Relaxed structures from a DFT study of interstitial As in InGaAs2 (P-4m2)

They can include metastable forms and reference structures, such as a clean host or a free molecule. Learned potentials proposed many of the starting structures, and made any amorphous part.

A periodic cell (As129Ga64In64, charge +1), relaxed in r2SCAN:
257
Lattice="-16.6121 0 11.8449 16.6121 0 11.8449 0 16.6121 -11.8449" pbc="T T T"
As -0.225 14.536 -10.196
Ga 1.778 14.534 -8.729
In -0.002 8.309 -5.925
In -0.043 12.449 -5.892
In 4.153 12.477 -5.908
In 4.153 16.595 -5.909
As 0 6.234 -4.324
As -4.155 10.373 -4.315
As -0.009 10.371 -4.311
As 4.153 10.387 -4.329
As -8.302 14.536 -4.326
As -4.157 14.536 -4.319
As -0.008 14.536 -4.314
As 4.153 14.536 -4.304
As 8.314 14.536 -4.315
Ga -2.077 6.233 -2.961
Ga 2.077 6.245 -2.964
Ga -6.224 10.371 -2.957
Ga -2.08 10.375 -2.951
Ga 2.076 10.388 -2.962
Ga 6.229 10.388 -2.962
Ga -6.225 14.536 -2.958
Ga -2.082 14.536 -2.952
Ga 2.068 14.536 -2.951
Ga 6.238 14.536 -2.951
Ga 10.388 14.536 -2.954
As -2.078 8.303 -1.592
As 2.076 8.314 -1.599
As -6.216 12.456 -1.604
As -2.069 12.456 -1.599
As 2.078 12.458 -1.598
As 6.228 12.459 -1.598
In -4.154 4.155 0.002
In -0.004 4.158 -0.003
In 4.152 4.157 0.003
In -4.153 8.304 0.003
In 0.001 8.307 0.001
In 4.153 8.307 -0.002
In 8.305 8.307 0.001
In -8.257 12.468 0.03
In -4.139 12.454 0
In 0.005 12.456 0.002
In 4.153 12.457 0.001
In 8.301 12.456 0.002
In 12.444 12.454 0
In -8.257 16.605 0.03
In 16.563 16.605 0.029
As -13.618 14.538 1.016
As -11.3 14.539 1.014
As -4.161 2.078 1.6
As -0.02 2.081 1.601
As 4.152 2.068 1.623
As -8.306 6.231 1.598
As -4.154 6.229 1.597
As -0.001 6.229 1.598
As 4.152 6.229 1.598
As 8.306 6.23 1.598
As -12.461 10.394 1.624
As -8.288 10.379 1.602
As -4.146 10.381 1.599
As 0.004 10.381 1.6
As 4.153 10.38 1.599
As 8.302 10.381 1.6
As 12.451 10.382 1.6
As -8.081 14.537 1.65
As -4.048 14.536 1.588
As 0.039 14.536 1.595
As 4.154 14.536 1.595
As 8.268 14.536 1.596
As 12.355 14.536 1.588
Ga -2.097 2.076 2.973
Ga 2.044 2.072 2.962
Ga -10.381 6.234 2.956
Ga -6.227 6.232 2.957
Ga -2.08 6.227 2.957
Ga 2.074 6.226 2.956
Ga 6.231 6.226 2.956
Ga -10.352 10.388 2.962
Ga -6.21 10.384 2.973
Ga -2.07 10.383 2.962
Ga 2.078 10.38 2.961
Ga 6.227 10.38 2.961
Ga 10.375 10.384 2.963
Ga 14.514 10.384 2.973
Ga -6.052 14.537 2.994
Ga -2.011 14.536 2.966
Ga 2.096 14.536 2.964
Ga 6.212 14.536 2.964
Ga 10.318 14.536 2.967
Ga 14.359 14.536 2.995
Ga -10.085 14.535 3.115
As -2.112 0.005 4.341
As 2.076 4.148 4.32
As 6.229 4.148 4.319
As -6.222 4.158 4.315
As -2.079 4.155 4.325
As -10.384 8.312 4.319
As -6.228 8.304 4.325
As -2.086 8.301 4.315
As 2.075 8.3 4.319
As 6.23 8.3 4.319
As 10.39 8.302 4.316
As -6.195 12.456 4.34
As -2.064 12.459 4.324
As 2.082 12.458 4.324
As 6.224 12.458 4.324
As 10.37 12.459 4.326
As 14.5 12.456 4.341
As 2.047 0.02 4.365
As -14.566 12.438 4.367
As -10.354 12.439 4.366
In -4.179 0.01 5.941
In 4.152 4.147 5.918
In -12.459 4.167 5.912
In -8.297 4.174 5.904
In -4.154 4.157 5.924
In -0.002 4.152 5.92
In 8.307 4.152 5.92
In 12.46 4.158 5.924
In -12.46 8.313 5.918
In -8.306 8.308 5.92
In -4.153 8.303 5.923
In -0.01 8.286 5.904
In 4.153 8.294 5.913
In 8.315 8.286 5.905
In 12.458 8.303 5.924
In -4.128 12.45 5.94
In 4.153 12.447 5.922
In 12.433 12.45 5.941
In 0.007 12.455 5.919
In 8.298 12.455 5.92
In -0.042 0.011 5.952
In 8.348 0.011 5.951
In -8.264 12.449 5.952
As -12.459 2.093 7.514
As -8.281 2.097 7.495
As -4.154 2.087 7.53
As -0.008 2.089 7.533
As 4.153 2.073 7.516
As 8.313 2.089 7.533
As 12.46 2.087 7.529
As -12.46 6.238 7.517
As -8.308 6.234 7.521
As -4.154 6.23 7.523
As 0 6.226 7.521
As 4.152 6.223 7.517
As 8.304 6.226 7.521
As 12.458 6.23 7.524
As -8.299 10.371 7.533
As -4.153 10.373 7.529
As -0.026 10.364 7.494
As 4.152 10.368 7.514
As 8.33 10.364 7.496
As -4.15 14.536 7.524
As -0.006 14.537 7.516
As 4.153 14.536 7.517
Ga -10.353 2.134 8.834
Ga 2.046 10.327 8.834
Ga 6.258 10.327 8.836
Ga -6.224 2.089 8.887
Ga -2.08 2.085 8.893
Ga 2.077 2.072 8.883
Ga 6.229 2.072 8.882
Ga 10.385 2.084 8.893
Ga 14.53 2.089 8.886
Ga -10.385 6.245 8.881
Ga -6.23 6.234 8.883
Ga -2.077 6.227 8.883
Ga 2.077 6.216 8.881
Ga 6.227 6.216 8.881
Ga 10.382 6.226 8.884
Ga -6.227 10.376 8.893
Ga -2.083 10.371 8.886
Ga -2.082 14.536 8.885
Ga 2.075 14.537 8.86
Ga 6.229 14.537 8.864
As -10.294 0.049 10.182
As -6.215 0.004 10.241
As -2.069 0.004 10.246
As 2.078 0.002 10.247
As 6.228 0.002 10.247
As 10.375 0.004 10.245
As 2.077 4.146 10.246
As 6.229 4.146 10.246
As -14.537 4.168 10.245
As -10.382 4.168 10.246
As -6.229 4.159 10.249
As 14.534 4.159 10.249
As -10.383 8.314 10.246
As -2.079 8.302 10.248
As 2.075 8.293 10.245
As 6.229 8.292 10.246
As 10.383 8.301 10.249
As 1.986 12.414 10.181
As 6.316 12.413 10.184
As -6.237 12.456 10.245
As -2.092 12.456 10.24
As -2.078 4.157 10.252
As 10.383 4.157 10.252
As -6.229 8.303 10.252
In -12.461 0.234 11.619
In 4.149 12.23 11.622
In -4.139 0.007 11.845
In 0.005 0.004 11.847
In 4.153 0.003 11.846
In 8.302 0.003 11.847
In 12.445 0.006 11.845
In -8.304 4.159 11.842
In -4.153 4.156 11.847
In 0.001 4.154 11.845
In 4.153 4.153 11.843
In 8.304 4.153 11.846
In -4.155 8.305 11.847
In -0.004 8.302 11.842
In 4.152 8.304 11.848
In 8.308 8.301 11.842
In -0.051 12.468 11.874
As -8.287 2.082 13.447
As -4.146 2.079 13.444
As 0.004 2.079 13.445
As 4.153 2.08 13.444
As 8.302 2.078 13.445
As -4.154 6.231 13.442
As -0.001 6.231 13.443
As 4.152 6.232 13.443
As -0.02 10.379 13.446
Ga -10.351 2.072 14.806
Ga -6.209 2.077 14.818
Ga -2.07 2.077 14.806
Ga 2.079 2.08 14.806
Ga 6.228 2.08 14.806
Ga 10.376 2.076 14.808
Ga -6.227 6.228 14.802
Ga -2.081 6.233 14.801
Ga 2.074 6.234 14.801
Ga 2.043 10.388 14.807
As -10.354 0.02 16.209
As -6.194 0.005 16.185
As -2.064 0.001 16.169
As 2.083 0.002 16.169
As 6.225 0.002 16.169
As 10.37 0.001 16.171
As -6.228 4.156 16.17
As -2.085 4.159 16.159
As 2.075 4.16 16.163
As 6.23 4.16 16.164
As -2.079 8.305 16.17
As 2.076 8.312 16.165
In -0.01 4.175 17.748
In -4.127 0.011 17.785
In 0.007 0.006 17.763
In 4.153 0.013 17.767
In 8.299 0.004 17.765
As -0.026 2.098 19.339
Ga 2.046 2.134 20.678
As 1.987 0.049 22.025
As -2.091 0.004 22.085

A periodic cell (As129Ga64In64, charge +1), relaxed in HSE06:
257
Lattice="-16.6389 0 11.8529 16.6389 0 11.8529 0 16.6389 -11.8529" pbc="T T T"
As -0.053 14.555 -10.27
Ga 1.994 14.549 -8.886
As 2.069 16.628 -7.522
In -0.008 8.333 -5.912
In 4.086 12.448 -5.899
In -4.172 12.484 -5.914
In -0.029 12.475 -5.915
In -8.304 16.632 -5.917
In 4.145 16.632 -5.92
As 0.003 6.254 -4.317
As -4.167 10.413 -4.311
As -0.021 10.407 -4.309
As 4.134 10.373 -4.313
As 4.149 14.548 -4.335
As -8.317 14.553 -4.32
As -4.162 14.563 -4.316
As -0.005 14.558 -4.326
As 8.317 14.554 -4.336
Ga -6.24 14.547 -2.952
Ga -2.081 14.55 -2.954
Ga 2.075 14.559 -2.96
Ga 6.225 14.556 -2.966
Ga 2.081 6.241 -2.948
Ga -2.075 6.26 -2.949
Ga -6.244 10.402 -2.946
Ga -2.095 10.426 -2.93
Ga 2.061 10.392 -2.948
Ga 6.208 10.369 -2.94
As -2.089 8.336 -1.577
As 2.071 8.317 -1.579
As -6.27 12.486 -1.561
As 2.076 12.479 -1.593
As 6.236 12.47 -1.606
As -10.373 16.606 -1.555
As -6.219 16.623 -1.561
As 6.254 16.636 -1.611
As -2.136 12.498 -1.542
In -8.482 12.32 -0.155
In 0.013 4.165 0.017
In 4.169 4.158 0.014
In -4.172 8.331 0.01
In -0.009 8.322 0.012
In 4.15 8.315 0.013
In -0.009 12.481 -0.007
In 4.161 12.478 -0.004
In 8.316 12.473 -0.011
In 12.471 12.491 -0.012
In -12.483 16.634 0.005
In 8.329 16.627 -0.011
In -4.231 12.533 0.108
In -8.285 16.603 0.059
As -8.726 14.38 1.486
As -3.652 14.762 1.457
As -4.157 2.078 1.59
As 0 2.075 1.595
As 4.164 2.071 1.6
As -8.33 6.196 1.591
As -4.169 6.235 1.591
As -0.005 6.243 1.603
As 4.166 6.237 1.602
As 8.331 6.243 1.589
As -8.362 10.339 1.582
As -12.51 10.377 1.588
As -4.191 10.398 1.637
As -0.002 10.41 1.596
As 4.163 10.403 1.595
As 8.321 10.399 1.588
As 12.473 10.419 1.588
As -12.601 14.541 1.581
As 0.195 14.575 1.567
As 4.242 14.563 1.581
As 8.347 14.551 1.584
As 12.47 14.565 1.585
As -6.673 13.341 2.291
Ga -5.469 15.246 2.938
Ga -2.081 2.077 2.963
Ga 2.077 2.069 2.963
Ga -6.249 6.135 2.951
Ga -2.091 6.236 2.96
Ga 2.079 6.239 2.953
Ga 6.252 6.244 2.957
Ga 10.41 6.317 2.951
Ga -6.288 10.166 2.978
Ga -10.437 10.347 2.951
Ga -2.079 10.401 2.959
Ga 2.084 10.409 2.959
Ga 6.244 10.401 2.96
Ga 10.397 10.426 2.958
Ga 14.547 10.413 2.962
Ga -10.625 14.51 3.035
Ga -1.77 14.635 3.004
Ga 2.209 14.567 2.97
Ga 6.291 14.555 2.965
Ga 10.407 14.554 2.963
Ga 14.53 14.562 2.966
As -2.083 0.001 4.335
As -6.242 4.095 4.34
As -2.084 4.159 4.329
As 2.089 4.159 4.312
As 6.25 4.159 4.323
As -10.421 8.288 4.335
As -2.086 8.322 4.325
As 2.069 8.318 4.308
As 6.246 8.319 4.326
As 10.404 8.365 4.336
As -10.493 12.421 4.345
As -14.604 12.469 4.331
As -2.058 12.519 4.293
As 2.094 12.488 4.33
As 6.248 12.477 4.333
As 10.395 12.488 4.338
As 14.538 12.486 4.337
As -10.418 16.621 4.321
As 6.265 16.632 4.335
As 10.409 16.618 4.338
As -6.26 8.155 4.362
As -6.416 12.178 4.423
In -4.155 0.002 5.937
In -0.006 0 5.931
In -12.469 4.149 5.941
In -8.32 4.136 5.937
In -4.16 4.153 5.929
In 0.012 4.179 5.898
In 4.163 4.154 5.91
In 8.323 4.168 5.921
In 12.508 4.202 5.93
In -12.497 8.302 5.935
In -8.35 8.277 5.934
In -4.159 8.307 5.921
In -0.001 8.324 5.911
In 4.146 8.294 5.89
In 8.323 8.323 5.925
In 12.481 8.343 5.936
In -4.164 12.535 5.854
In 0.007 12.491 5.921
In 4.167 12.474 5.927
In 8.318 12.472 5.934
In -8.335 16.605 5.899
In -8.488 12.436 6.009
As -12.453 2.073 7.545
As -8.307 2.063 7.543
As -4.152 2.08 7.534
As 0.035 2.105 7.487
As 4.173 2.079 7.508
As 8.341 2.064 7.487
As -12.481 6.227 7.535
As -8.328 6.212 7.537
As -4.158 6.237 7.522
As 0.004 6.248 7.504
As 4.159 6.23 7.503
As 8.322 6.241 7.519
As 12.487 6.267 7.534
As -8.357 10.345 7.549
As -4.189 10.434 7.457
As -0.013 10.406 7.5
As 4.12 10.367 7.477
As 8.314 10.394 7.529
As -4.163 14.58 7.494
As 0.01 14.57 7.514
As 4.156 14.563 7.514
As 12.524 2.155 7.57
Ga -2.034 2.127 8.841
Ga 6.19 10.337 8.825
Ga -2.102 10.421 8.848
Ga -14.534 2.089 8.909
Ga -10.378 2.058 8.92
Ga -6.232 2.078 8.91
Ga 2.099 2.09 8.878
Ga 6.257 2.069 8.865
Ga 10.407 2.082 8.884
Ga 14.601 2.114 8.923
Ga -10.404 6.22 8.904
Ga -6.239 6.241 8.887
Ga 2.081 6.24 8.872
Ga 6.234 6.22 8.873
Ga 10.401 6.243 8.89
Ga -2.071 6.258 8.874
Ga -6.247 10.406 8.87
Ga 2.061 10.392 8.874
Ga -6.235 14.561 8.882
Ga -2.073 14.566 8.873
Ga 2.082 14.558 8.89
Ga 6.231 14.554 8.877
As 6.106 12.419 10.146
As 2.109 0.011 10.243
As 10.409 0 10.244
As -1.984 0.051 10.182
As 6.246 4.141 10.238
As -2.055 4.185 10.24
As 2.092 4.166 10.246
As -6.238 8.329 10.243
As -2.089 8.346 10.227
As 2.067 8.316 10.243
As 6.217 8.292 10.239
As -6.245 12.481 10.24
As -2.1 12.487 10.233
As 2.046 12.471 10.243
As -10.391 4.143 10.277
As -14.547 4.164 10.276
As -6.228 4.165 10.265
As 10.402 4.158 10.252
As 14.577 4.185 10.279
As -10.413 8.297 10.275
As 10.388 8.317 10.267
In -4.045 0.18 11.735
In 0.044 0.029 11.847
In 4.182 0.007 11.845
In 12.487 0.005 11.844
In 8.318 4.131 11.839
In -4.131 4.229 11.832
In 0.017 4.181 11.843
In 4.171 4.154 11.841
In 12.482 4.158 11.848
In -8.317 8.321 11.843
In -0.014 8.331 11.834
In 4.143 8.302 11.84
In 8.291 8.263 11.839
In -4.157 8.352 11.835
In -0.029 12.476 11.84
In 4.11 12.452 11.847
In -8.306 4.152 11.859
As 0.033 2.104 13.442
As 4.18 2.081 13.443
As 8.329 2.06 13.441
As -4.109 2.161 13.44
As 4.158 6.229 13.443
As -4.147 6.287 13.443
As 0.003 6.256 13.44
As -0.019 10.402 13.44
As -8.289 2.072 13.475
Ga 10.405 2.039 14.812
Ga -10.397 2.079 14.816
Ga -2.028 2.129 14.817
Ga 2.109 2.091 14.818
Ga 6.256 2.067 14.815
Ga -6.185 2.27 14.792
Ga 2.08 6.242 14.815
Ga 6.233 6.211 14.815
Ga -2.07 6.271 14.813
Ga 2.053 10.391 14.816
As 2.126 0.012 16.183
As -1.989 0.06 16.208
As 6.243 4.14 16.191
As -2.056 4.195 16.189
As 2.094 4.165 16.19
As -6.22 4.276 16.2
As -2.081 8.34 16.191
As 2.066 8.317 16.189
As -6.128 0.305 16.304
In 0.077 0.037 17.812
In 4.19 0.01 17.785
In 0.02 4.181 17.79
In -4.018 0.09 17.864
As 0.033 2.111 19.397
As -2.075 0.007 22.098
As 2.083 -0.001 22.112
In -0.001 -0.001 23.702

A periodic cell (As129Ga64In64, charge +1), relaxed in DD-r2SCAN (8% exact exchange):
257
Lattice="-16.578 0 11.8196 16.578 0 11.8196 0 16.578 -11.8196" pbc="T T T"
As -0.058 14.502 -10.235
Ga 1.981 14.496 -8.858
As 2.059 16.567 -7.501
In -0.01 8.304 -5.892
In -4.159 12.439 -5.894
In -0.032 12.429 -5.895
In 4.067 12.402 -5.88
In -8.275 16.571 -5.896
In 4.127 16.572 -5.901
As 0.001 6.232 -4.299
As 4.116 10.334 -4.295
As -4.154 10.376 -4.292
As -0.024 10.37 -4.289
As -8.289 14.5 -4.301
As -4.149 14.51 -4.297
As -0.008 14.505 -4.307
As 4.132 14.494 -4.317
As 8.286 14.501 -4.319
Ga 6.2 14.503 -2.956
Ga -2.069 6.238 -2.938
Ga 2.071 6.218 -2.937
Ga 6.183 10.33 -2.929
Ga -6.223 10.364 -2.934
Ga -2.09 10.389 -2.918
Ga 2.051 10.355 -2.936
Ga -6.22 14.493 -2.94
Ga -2.075 14.497 -2.942
Ga 2.065 14.506 -2.949
As -2.084 8.306 -1.574
As 2.061 8.287 -1.575
As -6.249 12.44 -1.557
As 2.065 12.434 -1.589
As 6.211 12.425 -1.603
As -10.337 16.546 -1.552
As -6.2 16.561 -1.556
As 6.23 16.575 -1.608
As -2.131 12.453 -1.537
In -8.453 12.269 -0.15
In -4.143 4.143 -0.002
In 4.152 4.143 0.017
In 0.011 4.15 0.02
In -4.159 8.301 0.012
In -0.011 8.292 0.015
In 4.132 8.285 0.016
In -0.012 12.436 -0.004
In 4.144 12.432 -0.001
In 8.283 12.427 -0.009
In 12.423 12.446 -0.01
In -12.44 16.573 0.008
In 8.297 16.565 -0.009
In -4.219 12.49 0.114
In -8.258 16.544 0.062
As -8.709 14.33 1.484
As -3.633 14.713 1.461
As -4.144 2.07 1.592
As -0.003 2.067 1.597
As 4.147 2.063 1.602
As -8.302 6.17 1.593
As -4.156 6.213 1.593
As -0.008 6.22 1.605
As 4.149 6.215 1.604
As 8.299 6.221 1.59
As -12.467 10.34 1.59
As -8.335 10.292 1.583
As -4.178 10.36 1.639
As -0.004 10.372 1.599
As 4.146 10.365 1.597
As 8.288 10.361 1.59
As 12.425 10.383 1.589
As -12.563 14.488 1.583
As 0.197 14.522 1.569
As 4.228 14.51 1.583
As 8.315 14.497 1.586
As 12.421 14.513 1.587
As -6.655 13.306 2.29
Ga -6.228 6.111 2.946
Ga 2.069 6.216 2.947
Ga 10.37 6.296 2.945
Ga -10.402 10.308 2.945
Ga -5.446 15.194 2.93
Ga -2.076 2.07 2.957
Ga 2.067 2.061 2.958
Ga 6.217 2.072 2.957
Ga -2.086 6.213 2.955
Ga 6.227 6.222 2.952
Ga -6.268 10.123 2.972
Ga -2.074 10.363 2.954
Ga 2.075 10.372 2.954
Ga 6.22 10.363 2.955
Ga 10.357 10.389 2.953
Ga 14.491 10.376 2.957
Ga -10.594 14.459 3.028
Ga 2.202 14.514 2.965
Ga 6.268 14.502 2.96
Ga 10.367 14.5 2.957
Ga 14.472 14.509 2.961
Ga -1.759 14.584 3.001
As -2.078 0.001 4.322
As -6.221 4.078 4.327
As -2.079 4.144 4.316
As 2.079 4.144 4.298
As 6.225 4.144 4.31
As -6.239 8.121 4.349
As -10.385 8.257 4.323
As -2.08 8.292 4.312
As 2.059 8.288 4.294
As 6.222 8.289 4.313
As 10.364 8.336 4.323
As -14.554 12.423 4.318
As -10.457 12.376 4.331
As 2.085 12.443 4.317
As 6.223 12.432 4.32
As 10.355 12.443 4.325
As 14.482 12.441 4.324
As -2.053 12.474 4.28
As -10.382 16.561 4.308
As 6.241 16.571 4.322
As 10.369 16.557 4.326
As -6.395 12.129 4.41
In -4.152 12.49 5.838
In -4.142 0.002 5.924
In -0.008 0 5.918
In -12.425 4.134 5.927
In -8.292 4.121 5.924
In -4.147 4.138 5.915
In 4.145 4.138 5.895
In 0.01 4.165 5.884
In 8.291 4.153 5.907
In 12.46 4.188 5.916
In -8.323 8.247 5.921
In -12.454 8.271 5.921
In -4.146 8.276 5.907
In -0.003 8.295 5.897
In 4.128 8.263 5.875
In 8.29 8.292 5.912
In 12.434 8.313 5.922
In 0.005 12.445 5.906
In 4.15 12.429 5.914
In 8.286 12.427 5.921
In -8.304 16.542 5.881
In -8.46 12.391 5.995
As -4.176 10.397 7.442
As -12.409 2.065 7.531
As -8.278 2.055 7.529
As -4.139 2.072 7.52
As 0.034 2.099 7.472
As 4.156 2.072 7.493
As 8.309 2.055 7.47
As -12.438 6.204 7.52
As -8.3 6.189 7.522
As -4.145 6.214 7.507
As 0.002 6.226 7.489
As 4.141 6.207 7.487
As 8.29 6.218 7.505
As 12.439 6.244 7.519
As -8.329 10.307 7.534
As 4.102 10.328 7.462
As -0.015 10.368 7.485
As 8.281 10.356 7.515
As -4.15 14.527 7.478
As 0.008 14.518 7.499
As 4.139 14.51 7.5
As 12.477 2.148 7.555
Ga -2.028 2.119 8.818
Ga 6.233 2.06 8.841
Ga 2.072 6.217 8.85
Ga 6.209 6.197 8.85
Ga 6.164 10.299 8.802
Ga -6.226 10.369 8.847
Ga -2.097 10.383 8.825
Ga -14.482 2.083 8.888
Ga -10.343 2.051 8.898
Ga -6.211 2.07 8.889
Ga 2.089 2.083 8.856
Ga 10.367 2.074 8.86
Ga 14.546 2.107 8.9
Ga -10.369 6.197 8.882
Ga -6.219 6.218 8.865
Ga -2.065 6.236 8.851
Ga 10.361 6.22 8.868
Ga 2.05 10.354 8.852
Ga -6.214 14.508 8.859
Ga -2.067 14.513 8.85
Ga 2.072 14.505 8.868
Ga 6.206 14.501 8.855
As 6.081 12.373 10.117
As 2.1 0.011 10.213
As 10.369 0.001 10.213
As -1.979 0.051 10.152
As -14.496 4.15 10.247
As -10.354 4.127 10.247
As 6.221 4.125 10.206
As 10.361 4.142 10.221
As -6.207 4.15 10.236
As -2.049 4.17 10.21
As 2.083 4.151 10.216
As 14.522 4.171 10.249
As -10.377 8.267 10.245
As -6.217 8.299 10.212
As -2.084 8.316 10.196
As 2.057 8.286 10.213
As 6.191 8.26 10.208
As 10.348 8.286 10.237
As -6.225 12.436 10.21
As -2.095 12.442 10.202
As 2.036 12.425 10.213
In -4.032 0.184 11.704
In 0.043 0.029 11.816
In 4.165 0.007 11.814
In 12.439 0.006 11.813
In 16.574 -0.001 11.819
In -8.278 4.137 11.829
In 4.154 4.139 11.81
In 8.285 4.113 11.808
In -4.117 4.217 11.8
In 0.015 4.166 11.812
In 8.257 8.227 11.805
In -8.289 8.291 11.812
In -4.144 8.324 11.804
In -0.016 8.301 11.803
In 4.125 8.271 11.809
In -0.032 12.43 11.809
In 4.092 12.407 11.817
As -8.26 2.065 13.445
As 0.031 2.096 13.41
As 4.163 2.074 13.412
As 8.296 2.05 13.409
As -4.095 2.158 13.409
As 0.001 6.234 13.408
As 4.141 6.206 13.411
As -4.133 6.267 13.411
As -0.022 10.364 13.408
Ga 10.365 2.031 14.773
Ga -2.022 2.122 14.779
Ga 2.1 2.083 14.779
Ga 6.231 2.059 14.777
Ga -6.164 2.266 14.754
Ga -2.064 6.249 14.775
Ga 2.071 6.219 14.776
Ga 6.208 6.188 14.777
Ga 2.043 10.353 14.777
As 2.119 0.013 16.137
As 6.218 4.124 16.145
As -2.051 4.181 16.142
As 2.085 4.15 16.143
As -2.076 8.311 16.144
As 2.056 8.287 16.143
As -1.979 0.062 16.163
As -6.199 4.264 16.153
As -6.104 0.304 16.254
In 4.175 0.01 17.739
In 0.018 4.167 17.742
In 0.079 0.038 17.766
In -4.002 0.09 17.816
As 0.032 2.105 19.35
As -2.07 0.007 22.035
As 2.073 -0.001 22.049
